Relaxed surfaces of Sn3SeTe2 (Pnma)

Miller indices refer to the conventional cell with roughly a = 12.0 Å, b = 13.0 Å, c = 4.6 Å. A slab's termination, or an adsorbate's site, needn't be the most stable one. Unless it was free, the lattice is the bulk crystal's, which may come from another functional.

A (310) slab (12 Se, 36 Sn and 24 Te atoms), relaxed in r2SCAN+rVV10:
72
Lattice="4.6945 0 0 0 40.7526 0 0 0 30.0184" pbc="T T F"
Sn 0.021 39.665 7.27
Se 2.276 38.197 8.022
Sn 0.351 35.986 8.417
Te 2.406 33.95 9.042
Sn 2.275 13.244 9.367
Te 4.678 0.365 9.67
Sn 0.326 31.803 9.723
Se 0.019 11.755 10.078
Sn 1.95 9.546 10.436
Te 2.414 29.762 10.44
Sn 2.54 39.285 10.593
Te 4.583 7.5 10.993
Sn 0.487 27.567 11.131
Te 4.677 36.936 11.086
Sn 1.969 5.35 11.601
Te 2.324 14.63 11.802
Sn 2.783 34.785 11.862
Se 2.403 25.797 12.098
Se 0.007 32.724 12.237
Te 4.572 3.298 12.3
Sn 0.501 23.755 12.383
Sn 4.447 12.76 12.679
Sn 1.811 1.096 12.833
Te 2.319 10.42 13.131
Te 2.457 21.624 13.095
Sn 2.819 30.857 13.145
Sn 0.394 19.495 13.687
Te 0.07 28.672 13.776
Se 4.621 39.983 13.767
Sn 4.209 8.237 13.855
Se 2.29 6.186 14.142
Sn 1.839 37.981 14.085
Te 2.469 17.445 14.477
Sn 2.749 26.622 14.671
Te 4.604 35.815 14.856
Sn 4.17 4.295 15.032
Sn 0.524 15.248 14.986
Te 0.09 24.481 15.163
Sn 1.946 33.674 15.348
Te 2.225 2.099 15.542
Se 2.404 13.357 15.877
Sn 2.856 22.315 15.933
Sn 0.486 11.307 16.164
Te 4.625 31.624 16.242
Sn 4.3 0.048 16.331
Se 0.073 20.313 16.251
Te 2.376 9.123 16.887
Sn 1.876 29.439 16.873
Te 2.238 38.672 16.923
Sn 2.883 18.448 17.185
Sn 0.247 6.783 17.339
Sn 4.193 36.541 17.635
Te 0.122 16.246 17.719
Se 4.688 27.572 17.782
Se 2.291 34.499 17.92
Te 2.371 4.913 18.217
Sn 1.912 25.511 18.156
Sn 2.725 14.193 18.418
Te 0.018 23.36 18.933
Sn 4.208 32.729 18.887
Te 0.111 12.044 19.025
Sn 2.155 21.011 19.426
Sn 2.745 9.997 19.583
Te 2.28 30.534 19.578
Se 4.676 7.788 19.941
Te 0.016 19.178 20.349
Sn 4.368 28.493 20.295
Sn 2.42 6.299 20.652
Te 2.288 26.346 20.976
Sn 4.343 24.31 21.601
Se 2.419 22.099 21.996
Sn 4.673 20.631 22.748
